Relaxed structures from a DFT study of these cases:
- an O vacancy with added H near the interface of amorphous HfO2 on amorphous InGa3Zn2O8
- an O vacancy near the interface of amorphous HfO2 on amorphous InGa3Zn2O8

They can include metastable forms and reference structures, such as a clean host or a free molecule. Learned potentials proposed many of the starting structures, and made any amorphous part.

A periodic cell (Ga30HHf40In10O159Zn20, charge +1), relaxed in r2SCAN:
260
Lattice="11 0 0 0 11 0 0 0 25.96" pbc="T T T"
O 6.284 8.395 0.013
Ga 0.849 4.842 0.208
O 0.61 1.324 0.365
Ga 1.815 9.351 0.551
O 4.512 5.736 0.732
O 4.297 10.982 0.665
O 0.53 8.055 0.816
O 3.451 8.451 0.915
Zn 4.774 1.886 0.977
O 10.266 5.833 0.957
In 9.714 2.435 1.074
O 7.695 9.959 1.33
Zn 7.277 0.846 1.725
O 1.829 5.518 1.682
O 7.181 5.867 1.713
Zn 7.089 7.971 1.786
In 9.791 9.82 1.82
O 1.04 10.369 1.93
Ga 1.402 1.298 2.107
O 6.221 2.613 2.146
Zn 5.719 4.57 2.082
Ga 4.514 9.763 2.09
O 3.159 2.025 2.158
O 0.594 3.043 2.348
Ga 0.506 6.786 2.272
O 9.05 7.79 2.329
O 9.342 0.862 2.463
O 8.905 3.724 2.549
Ga 8.9 5.61 2.522
In 3.468 6.769 2.456
Zn 2.634 3.841 2.669
O 5.243 8.07 2.855
O 5.784 0.047 3.003
O 1.707 7.861 3.168
O 4.243 4.892 3.362
O 3.352 10.163 3.466
Zn 7.568 2.861 3.616
O 10.594 5.803 3.563
Zn 4.064 1.008 3.671
Ga 1.514 9.674 3.723
Ga 0.169 4.07 3.855
O 1.192 0.772 4.047
O 10.33 9.649 3.987
O 8.181 6.062 4.284
In 10.107 0.801 4.488
O 1.901 4.243 4.547
In 9.092 7.949 4.484
Ga 6.768 10.637 4.48
Ga 5.478 7.857 4.7
O 7.125 8.87 4.693
O 8.047 0.964 4.933
O 3.488 6.894 4.856
O 10.253 2.956 5
O 6.644 3.556 5.103
Ga 3.46 5.041 5.131
O 3.735 1.945 5.256
Ga 7.248 5.19 5.559
O 1.662 9.372 5.598
O 5.903 6.414 5.727
O 5.945 0.214 6.026
In 1.937 1.254 5.99
Zn 5.106 2.899 6.132
Ga 2.777 8.039 6.086
O 4.593 8.699 6.317
O 9.791 7.92 6.447
O 10.838 0.363 6.56
Zn 0.032 9.37 6.663
Ga 7.52 1.121 6.765
Ga 10.472 3.402 6.758
O 4.049 4.494 6.8
Ga 4.787 10.366 7.123
O 10.606 5.157 7.187
O 1.096 2.672 7.296
O 8.019 5.178 7.263
O 3.104 0.07 7.41
Zn 5.722 7.282 7.395
O 9.072 2.372 7.527
O 6.355 2.317 7.567
Ga 9.188 6.605 7.578
O 2.052 7.408 7.661
O 8.378 10.82 7.862
Ga 9.99 0.77 8.222
Zn 1.032 5.796 8.164
O 7.482 7.658 8.191
O 0.503 9.768 8.642
In 7.704 3.625 8.698
Ga 4.188 4.688 8.69
O 5.791 10.296 8.664
O 4.555 6.739 8.835
Ga 7.544 9.424 8.841
Ga 2.257 10.349 8.876
Zn 1.757 2.473 9.016
Zn 5.351 1.756 9.105
O 3.766 2.868 9.149
O 10.275 6.791 9.184
O 5.989 4.713 9.334
Ga 2.868 7.393 9.38
O 2.456 5.454 9.533
O 3.48 9.162 9.57
O 10.373 1.344 9.886
Ga 10.848 8.579 9.915
O 2.138 0.697 10.074
In 6.299 6.599 10.12
O 9.091 9.138 10.077
O 6.953 2.425 10.256
O 8.972 4.038 10.501
O 6.551 8.732 10.479
Ga 4.945 9.794 10.548
Ga 9.677 5.763 10.644
O 1.4 7.785 10.597
H 7.886 10.716 10.73
O 5.074 0.691 10.803
O 1.457 3.139 10.776
Zn 0.497 0.29 11.067
Ga 6.97 0.841 11.131
O 8.167 6.597 11.173
In 3.394 2.032 11.266
Ga 2.047 4.862 11.376
Ga 8.164 8.433 11.51
O 0.113 5.195 11.597
In 10.528 2.997 11.656
O 3.744 4.07 11.685
Zn 7.544 3.48 11.89
O 5.26 6.689 11.936
O 0.08 9.559 11.893
O 4.685 9.47 12.339
Ga 1.111 7.996 12.485
Ga 4.913 5.069 12.601
O 10.91 1.26 12.738
O 7.448 1.522 12.74
O 2.141 6.277 12.78
O 2.87 0.942 12.939
O 6.374 4.133 13.179
O 10.537 7.258 13.241
Zn 5.828 8.156 13.187
O 7.773 8.569 13.24
O 1.312 3.607 13.36
Zn 10.263 10.451 13.437
Zn 3.484 10.172 13.574
O 9.635 4.055 13.666
Hf 0.235 5.357 13.781
O 2.099 8.588 13.997
Hf 1.501 1.81 14.115
O 4.262 5.219 14.388
Zn 9.027 7.58 14.498
Hf 7.211 0.894 14.566
Hf 3.162 6.923 14.689
O 8.874 10.751 14.765
O 4.959 7.903 14.908
O 5.53 2.061 14.987
O 0.506 10.819 15.005
Hf 5.656 4.051 15.187
O 1.622 5.671 15.307
O 5.939 10.551 15.375
O 8.377 2.198 15.532
O 10.058 5.923 15.491
O 3.214 10.499 15.46
O 2.903 2.321 15.569
O 0.315 2.219 15.749
O 7.261 5.12 15.679
Hf 9.067 4.157 15.775
O 7.979 7.979 16.058
Hf 9.928 0.862 16.153
Hf 1.518 9.468 16.153
Hf 4.401 0.9 16.269
Hf 6.129 8.798 16.463
O 2.685 7.689 16.576
O 10.945 8.08 16.648
O 10.896 4.135 17.036
Hf 0.649 6.18 17.033
Hf 1.745 2.985 17.166
O 5.344 4.026 17.156
O 10.151 10.375 17.506
O 5.892 1.199 17.648
O 5.457 7.163 17.568
O 8.414 4.26 17.712
Hf 9.118 8.506 17.732
O 9.463 1.8 17.934
Hf 6.819 5.59 17.886
O 4.874 9.711 17.91
O 7.455 9.686 17.905
O 2.119 10.176 17.851
O 3.436 1.895 17.959
O 2.136 4.843 17.978
Hf 3.644 8.064 18.446
O 0.97 1.787 18.569
O 8.222 6.864 18.648
Hf 5.239 2.827 18.863
Hf 10.015 3.634 18.901
O 10.724 5.777 18.885
O 1.632 7.532 18.971
Hf 6.382 10.94 19.245
Hf 10.044 0.402 19.289
Hf 2.63 0.5 19.374
O 6.093 4.73 19.524
O 10.117 8.457 19.532
O 3.811 6.439 19.674
O 6.89 2.074 19.822
Hf 1.749 5.629 19.907
O 4.593 0.925 20.021
O 3.209 9.421 20.083
O 8.326 10.794 20.128
O 0.76 10.78 20.196
O 0.695 3.912 20.304
O 8.825 4.532 20.253
Hf 9.449 6.507 20.437
O 9.827 2.078 20.483
O 4.14 3.443 20.463
Hf 0.945 8.766 20.527
O 6.106 9.743 20.947
O 2.32 1.627 21.149
Hf 4.706 5.321 21.224
Hf 7.574 3.275 21.293
O 0.388 6.794 21.256
O 8.026 7.686 21.3
Hf 0.517 2.325 21.55
O 2.619 5.585 21.742
Hf 8.079 9.624 21.821
Hf 4.336 9.043 21.876
O 10.242 9.475 21.929
Hf 4.173 2.015 22.034
O 6.61 4.901 22.036
O 5.269 7.184 22.022
O 2.264 8.429 22.156
O 9.131 5.724 22.45
O 6.191 2.147 22.508
O 4.179 10.962 22.523
O 8.666 2.843 22.946
O 4.21 3.986 22.924
Hf 7.233 6.675 22.947
O 0.448 3.505 23.136
Hf 1.611 6.749 23.088
O 0.406 0.944 23.234
O 7.21 8.696 23.508
O 8.654 10.768 23.492
Hf 10.642 10.156 23.741
Hf 9.619 4.41 23.895
O 3.152 1.72 24.03
O 0.296 8.2 23.955
O 4.277 8.925 24.015
Hf 7.089 2.198 24.403
O 3.094 6.367 24.405
O 0.303 5.794 24.528
O 5.792 5.969 24.473
Hf 3.909 10.862 24.563
O 6.054 0.31 24.672
Hf 1.247 2.191 24.665
O 8.489 6.518 24.722
Hf 4.124 4.487 24.815
O 1.918 10.283 24.951
O 8.02 3.906 25.103
Hf 7.486 9.971 25.162
O 5.411 3.002 25.404
Hf 10.179 7.361 25.402
Hf 4.636 7.46 25.355
O 10.657 3.498 25.523
O 2.315 3.823 25.491
O 9.591 9.414 25.509
Zn 7.184 5.474 25.817
O 8.187 1.255 25.881

A periodic cell (Ga30HHf40In10O159Zn20, charge +2, net moment 1 μB), relaxed in r2SCAN:
260
Lattice="11 0 0 0 11 0 0 0 25.96" pbc="T T T"
O 6.288 8.39 0.001
Ga 0.851 4.843 0.216
O 0.613 1.332 0.35
Ga 1.818 9.345 0.527
O 4.284 -0.001 0.659
O 4.515 5.746 0.73
O 0.571 8.018 0.801
O 3.462 8.466 0.911
Zn 4.763 1.902 0.97
O 10.264 5.82 0.967
In 9.699 2.458 1.068
O 7.665 9.973 1.333
Zn 7.264 0.866 1.728
O 1.838 5.517 1.69
O 7.183 5.877 1.706
Zn 7.075 7.975 1.771
In 9.778 9.841 1.791
O 1.036 10.363 1.901
Ga 1.399 1.314 2.082
Zn 5.716 4.587 2.07
Ga 4.52 9.784 2.089
O 3.153 2.049 2.158
O 6.194 2.632 2.157
O 0.587 3.061 2.341
Ga 0.513 6.78 2.278
O 9.051 7.803 2.273
O 9.334 0.868 2.429
In 3.481 6.787 2.441
Ga 8.895 5.596 2.516
O 8.873 3.717 2.558
Zn 2.647 3.864 2.671
O 5.251 8.087 2.864
O 5.771 0.077 3.005
O 1.716 7.851 3.183
O 4.256 4.926 3.373
O 3.352 10.192 3.458
Zn 7.516 2.897 3.642
O 10.582 5.804 3.566
Zn 4.072 1.051 3.663
Ga 1.524 9.679 3.675
Ga 0.189 4.082 3.86
O 1.174 0.774 4.003
O 10.31 9.66 3.966
O 8.152 6.083 4.269
In 10.078 0.816 4.43
In 9.03 7.989 4.409
Ga 6.74 10.681 4.494
O 1.921 4.277 4.552
Ga 5.485 7.868 4.718
O 7.107 8.918 4.696
O 8.015 1.029 4.899
O 3.559 6.944 4.872
O 10.267 2.943 4.978
O 6.611 3.624 5.137
Ga 3.481 5.08 5.134
O 3.741 1.947 5.282
Ga 7.253 5.243 5.598
O 1.678 9.401 5.556
O 5.969 6.511 5.845
In 1.931 1.195 5.932
O 5.94 0.265 6.051
Ga 2.819 8.107 6.074
Zn 5.072 2.949 6.188
O 9.782 7.896 6.348
O 4.603 8.78 6.35
O 10.802 0.315 6.469
Zn 0.013 9.343 6.526
Ga 7.517 1.206 6.741
Ga 10.499 3.305 6.744
O 4.012 4.567 6.846
O 10.885 5.083 6.986
Ga 4.736 10.464 7.128
O 1.069 2.528 7.308
O 8.162 5.209 7.255
Ga 9.565 6.39 7.306
O 3.02 0.056 7.394
O 9.113 2.297 7.517
Zn 5.672 7.416 7.475
O 6.371 2.398 7.584
O 2.135 7.457 7.66
O 8.32 10.783 7.78
Zn 1.33 5.69 7.976
Ga 9.992 0.627 8.128
O 7.22 7.921 8.511
O 0.401 9.782 8.559
In 7.753 3.613 8.75
Ga 4.313 4.726 8.762
O 5.622 10.577 8.758
Zn 1.921 2.599 8.936
Ga 2.176 10.349 8.867
O 4.609 6.748 8.961
O 10.356 6.815 8.975
Ga 7.343 9.687 8.998
O 3.87 2.898 9.136
Zn 5.436 1.634 9.151
Ga 2.914 7.443 9.416
O 6.103 4.72 9.45
O 2.486 5.481 9.521
O 3.461 9.258 9.633
Ga 10.822 8.501 9.777
O 2 0.762 9.981
O 10.025 0.919 9.979
O 9.433 3.935 9.984
O 7.281 2.018 10.113
In 6.497 6.699 10.156
Ga 9.81 5.668 10.337
O 1.391 7.867 10.562
Ga 8.317 0.562 10.658
O 1.355 3.167 10.701
O 9.316 9.028 10.683
O 6.475 9.138 10.748
Ga 4.76 10.083 10.747
O 4.918 0.951 11.007
O 8.358 6.418 11.125
Zn 0.547 0.367 11.184
In 3.199 2.101 11.287
Ga 2 4.902 11.344
O 0.142 5.323 11.546
H 6.941 9.453 11.537
O 3.674 4.128 11.63
Zn 6.354 2.207 11.81
In 10.427 3.185 11.755
O 5.399 6.645 11.912
Ga 8.975 7.881 12.116
O 0.498 9.787 12.241
O 7.569 0.671 12.423
O 4.504 9.443 12.445
Ga 4.982 5.003 12.489
Ga 1.234 8.096 12.475
O 10.762 1.377 12.736
O 2.18 6.379 12.79
O 2.647 0.949 12.936
O 6.205 3.693 12.915
O 10.527 7.379 13.05
Zn 5.744 8.107 13.2
O 1.336 3.73 13.283
O 7.718 8.077 13.408
O 9.737 4.153 13.601
Zn 3.306 10.224 13.644
Zn 10.366 10.463 13.574
Hf 0.262 5.508 13.741
Hf 1.375 1.946 14.108
O 2.076 8.543 14.17
O 4.442 5.218 14.322
Hf 7.223 0.693 14.404
Hf 3.205 6.87 14.739
O 5.536 1.939 14.837
Zn 8.342 6.806 14.77
O 8.887 10.622 14.811
Hf 5.832 3.958 15.034
O 4.956 7.889 14.969
O 7.471 5.027 15.21
O 0.554 10.977 15.16
O 1.635 5.643 15.312
O 8.296 2.123 15.354
O 10.079 5.91 15.443
O 5.99 10.495 15.384
O 2.778 2.308 15.564
O 0.002 2.43 15.588
O 3.254 10.483 15.551
Hf 9.292 3.971 15.713
Hf 4.427 0.94 16.234
Hf 9.864 0.854 16.154
Hf 1.512 9.461 16.185
O 7.757 7.631 16.398
O 2.63 7.632 16.631
Hf 6.062 8.791 16.567
O 10.913 8.098 16.694
O 5.532 4.008 17.006
O 10.969 4.187 17.09
Hf 0.703 6.24 17.067
Hf 1.755 3.043 17.192
O 8.438 4.391 17.529
O 10.107 10.395 17.534
O 5.884 1.208 17.627
O 5.332 7.163 17.63
Hf 9.105 8.494 17.793
O 9.423 1.877 17.885
O 3.461 1.96 17.941
Hf 6.843 5.712 17.866
O 7.464 9.722 17.882
O 2.144 10.095 17.905
O 2.189 4.874 18.019
O 4.88 9.722 18.002
O 0.964 1.734 18.455
Hf 3.58 8.098 18.497
Hf 5.273 2.892 18.8
O 8.173 6.902 18.812
Hf 9.964 3.707 18.884
O 10.694 5.825 18.882
O 1.582 7.549 19.001
Hf 10.026 0.456 19.274
Hf 6.369 10.965 19.253
Hf 2.636 0.512 19.359
O 6.018 4.845 19.424
O 10.09 8.483 19.565
O 6.888 2.135 19.791
O 3.75 6.506 19.754
Hf 1.723 5.656 19.946
O 4.596 0.942 20.007
O 3.172 9.466 20.133
O 8.322 10.832 20.136
O 0.664 3.91 20.244
O 8.74 4.565 20.185
O 0.733 10.835 20.191
O 4.192 3.459 20.438
O 9.799 2.136 20.461
Hf 9.432 6.517 20.474
Hf 0.918 8.81 20.57
O 6.111 9.761 20.959
O 2.317 1.676 21.104
Hf 4.696 5.337 21.215
Hf 7.595 3.266 21.316
O 0.378 6.811 21.281
O 8.056 7.716 21.363
Hf 0.503 2.337 21.54
O 2.587 5.55 21.77
Hf 8.079 9.653 21.841
Hf 4.332 9.054 21.889
O 10.265 9.503 21.944
Hf 4.183 2.027 22.004
O 6.608 4.907 21.988
O 5.274 7.192 22.039
O 2.255 8.431 22.176
O 9.107 5.673 22.426
O 6.202 2.146 22.495
O 4.173 10.979 22.515
O 4.222 3.988 22.909
Hf 7.218 6.681 22.949
O 8.672 2.831 22.968
O 0.441 3.521 23.116
Hf 1.6 6.751 23.104
O 0.411 0.958 23.214
O 7.201 8.712 23.52
O 8.666 10.776 23.512
Hf 10.661 10.168 23.764
Hf 9.611 4.422 23.913
O 3.147 1.737 24.015
O 0.276 8.2 23.967
O 4.269 8.943 24.018
Hf 7.084 2.199 24.409
O 3.096 6.372 24.407
O 0.293 5.797 24.538
O 5.79 5.965 24.468
Hf 1.244 2.207 24.65
Hf 3.902 10.884 24.555
O 6.044 0.317 24.665
O 8.499 6.498 24.702
Hf 4.122 4.49 24.799
O 1.9 10.286 24.929
O 8.019 3.902 25.121
Hf 7.477 9.984 25.167
Hf 4.635 7.467 25.347
O 5.406 3.009 25.399
Hf 10.17 7.364 25.423
O 10.66 3.499 25.518
O 2.313 3.833 25.483
O 9.594 9.421 25.532
Zn 7.18 5.478 25.812
O 8.173 1.259 25.884

A periodic cell (Ga30HHf40In10O159Zn20, charge +3), relaxed in r2SCAN:
260
Lattice="11 0 0 0 11 0 0 0 25.96" pbc="T T T"
Ga 0.913 4.821 0.205
O 0.679 1.311 0.323
Ga 1.869 9.326 0.514
O 4.566 5.726 0.72
O 4.337 10.975 0.651
O 0.637 7.984 0.798
O 10.322 5.794 0.949
O 3.512 8.447 0.899
Zn 4.809 1.878 0.967
In 9.758 2.432 1.06
O 7.716 9.939 1.333
Zn 7.316 0.834 1.747
O 1.891 5.482 1.69
O 7.231 5.852 1.703
Zn 7.115 7.946 1.767
In 9.823 9.807 1.8
O 1.075 10.337 1.888
Zn 5.755 4.563 2.045
Ga 1.444 1.284 2.074
Ga 4.567 9.76 2.084
O 3.197 2.022 2.155
O 6.233 2.608 2.161
O 0.627 3.024 2.336
Ga 0.564 6.746 2.278
O 9.092 7.761 2.274
O 9.37 0.841 2.433
In 3.527 6.76 2.433
O 8.913 3.685 2.546
Ga 8.945 5.564 2.508
Zn 2.699 3.835 2.679
O 5.287 8.058 2.863
O 5.819 0.048 3.014
O 1.763 7.822 3.186
O 4.311 4.902 3.377
O 3.396 10.165 3.448
Zn 7.55 2.89 3.636
O 10.625 5.765 3.556
Zn 4.113 1.025 3.66
Ga 1.57 9.653 3.664
Ga 0.235 4.045 3.86
O 1.208 0.73 4.003
O 10.351 9.609 3.97
O 8.198 6.023 4.28
In 10.103 0.777 4.43
In 9.043 7.949 4.401
Ga 6.758 10.639 4.521
O 1.966 4.257 4.553
Ga 5.502 7.835 4.723
O 7.124 8.872 4.713
O 3.593 6.914 4.885
O 8.054 0.929 4.974
O 10.302 2.903 4.966
Ga 3.534 5.043 5.139
O 6.674 3.54 5.183
O 3.769 1.905 5.284
Ga 7.258 5.196 5.582
O 1.733 9.395 5.556
O 5.993 6.472 5.84
In 1.981 1.098 5.941
O 5.944 0.208 6.086
Ga 2.85 8.08 6.082
Zn 5.119 2.857 6.207
O 9.79 7.842 6.345
O 4.632 8.725 6.398
O 10.785 0.255 6.452
Zn 0.037 9.289 6.463
Ga 10.555 3.196 6.737
Ga 7.52 1.078 6.812
O 4.105 4.513 6.842
O 10.85 4.994 7.023
Ga 4.777 10.396 7.206
O 1.128 2.457 7.308
O 8.105 5.208 7.287
Ga 9.557 6.33 7.288
O 3.062 0.018 7.443
O 9.139 2.204 7.503
Zn 5.674 7.335 7.487
O 6.389 2.312 7.667
O 2.154 7.42 7.661
O 8.288 10.68 7.928
Zn 1.257 5.711 8
Ga 9.996 0.482 8.129
O 0.421 9.753 8.495
O 7.118 7.819 8.648
In 7.854 3.544 8.661
Ga 4.285 4.666 8.755
O 5.676 10.541 8.815
Ga 2.183 10.316 8.903
Zn 1.896 2.531 8.985
O 4.614 6.587 8.967
O 10.356 6.804 8.953
Ga 7.413 9.55 9.148
Zn 5.432 1.588 9.231
O 3.84 2.912 9.188
Ga 2.909 7.424 9.426
O 2.421 5.525 9.544
O 3.505 9.198 9.61
O 6.138 4.519 9.675
Ga 10.767 8.53 9.716
O 10.033 0.758 9.923
O 1.983 0.728 10.016
O 9.417 3.97 9.999
O 7.424 2.049 10.215
In 6.425 6.587 10.237
Ga 9.766 5.708 10.336
O 9.145 9.019 10.451
O 1.331 7.995 10.579
O 1.337 3.185 10.739
Ga 4.776 10.136 10.735
O 6.581 9.412 10.895
O 4.817 0.988 10.992
Ga 8.645 0.995 11.128
O 8.311 6.434 11.141
Zn 0.548 0.408 11.262
Zn 6.47 3.251 11.277
Ga 1.969 4.965 11.314
In 3.149 2.114 11.395
O 0.131 5.4 11.526
H 6.954 10.076 11.571
O 3.592 4.162 11.747
In 10.447 3.323 11.839
O 5.276 6.717 11.946
Ga 8.856 7.992 12.032
O 0.164 9.821 12.256
O 7.451 0.313 12.364
O 10.033 1.37 12.408
O 4.389 9.563 12.447
Ga 1.094 8.186 12.482
Ga 4.791 5.14 12.685
O 2.121 6.427 12.778
O 2.167 0.994 12.895
O 6.109 3.838 12.955
O 10.398 7.421 12.999
Zn 5.706 8.277 13.14
O 1.028 3.666 13.378
O 7.665 8.126 13.39
O 9.505 4.406 13.507
Zn 3.107 10.328 13.588
Zn 10.042 10.564 13.569
Hf 0.175 5.598 13.73
O 1.96 8.63 14.136
Hf 6.894 0.835 14.217
Hf 1.204 1.967 14.407
O 4.365 5.237 14.486
Zn 8.268 6.828 14.71
Hf 3.147 6.958 14.724
O 8.559 10.82 14.824
O 5.126 1.876 14.86
O 4.924 7.957 14.924
O 7.66 2.493 15.116
Hf 5.813 3.831 15.094
O 0.308 0.032 15.16
O 10.346 2.357 15.206
O 1.567 5.754 15.243
O 5.908 10.508 15.322
O 7.292 5.196 15.384
O 10.026 5.893 15.478
O 2.957 10.723 15.472
Hf 9.114 4.009 15.575
O 2.371 2.595 15.78
Hf 9.619 0.787 16.192
Hf 1.37 9.524 16.233
Hf 4.476 0.667 16.409
O 7.803 7.705 16.36
Hf 6.081 8.787 16.482
O 2.574 7.741 16.582
O 10.862 8.072 16.702
O 0.067 4.003 17.014
O 5.496 3.988 17.041
Hf 0.644 6.194 17.006
O 8.461 4.355 17.5
O 10.195 10.364 17.52
Hf 1.886 3.146 17.609
O 5.354 7.24 17.614
O 6.029 1.214 17.66
Hf 6.848 5.709 17.747
O 4.74 9.846 17.666
Hf 9.088 8.484 17.822
O 9.341 1.817 17.897
O 7.451 9.742 17.908
O 2.135 10.08 17.927
O 3.536 1.873 17.991
O 2.246 5.107 17.966
Hf 3.561 8.148 18.439
O 0.95 1.609 18.519
Hf 5.383 2.884 18.815
Hf 9.959 3.662 18.792
O 10.708 5.783 18.831
O 8.187 6.863 18.764
O 1.602 7.622 19.044
Hf 6.565 0.067 19.334
Hf 10.198 0.455 19.269
Hf 2.749 0.427 19.421
O 6.064 4.866 19.366
O 10.087 8.457 19.589
O 3.781 6.544 19.726
O 7.014 2.162 19.83
Hf 1.767 5.726 19.927
O 4.736 0.942 20.029
O 0.895 3.823 19.981
O 8.81 4.529 20.149
O 3.385 9.482 20.081
O 8.472 10.857 20.174
O 0.84 10.776 20.261
O 9.919 2.152 20.441
O 4.247 3.452 20.406
Hf 9.441 6.473 20.44
Hf 0.89 8.776 20.623
O 6.23 9.773 20.955
O 2.424 1.645 21.092
Hf 4.747 5.344 21.15
O 0.386 6.75 21.282
Hf 7.699 3.289 21.37
O 8.115 7.687 21.363
Hf 0.625 2.375 21.488
O 2.64 5.535 21.737
Hf 4.436 9.04 21.869
Hf 8.172 9.63 21.859
Hf 4.279 2.023 22.006
O 6.642 4.901 21.953
O 5.343 7.179 22.019
O 10.327 9.459 21.982
O 2.332 8.393 22.109
O 9.113 5.591 22.391
O 6.285 2.144 22.505
O 4.256 10.964 22.506
O 4.283 3.981 22.882
Hf 7.266 6.656 22.94
O 8.748 2.802 23.009
O 0.514 3.544 23.055
Hf 1.675 6.728 23.096
O 0.48 0.964 23.166
O 7.273 8.691 23.518
O 8.746 10.759 23.528
Hf 10.75 10.173 23.787
Hf 9.664 4.42 23.928
O 3.215 1.721 24.002
O 0.373 8.194 23.97
O 4.323 8.921 24.004
Hf 7.15 2.177 24.429
O 3.161 6.351 24.388
O 0.356 5.78 24.52
O 5.851 5.945 24.46
Hf 3.967 10.863 24.544
Hf 1.306 2.193 24.622
O 6.107 0.292 24.664
O 8.582 6.46 24.676
Hf 4.187 4.466 24.776
O 1.947 10.274 24.913
O 8.079 3.884 25.142
Hf 7.543 9.964 25.17
Hf 4.69 7.449 25.343
O 5.462 2.988 25.398
Hf 10.245 7.349 25.411
O 10.728 3.471 25.496
O 2.371 3.821 25.454
O 9.669 9.402 25.537
Zn 7.243 5.473 25.807
O 8.231 1.228 25.898
O 6.349 8.362 25.948
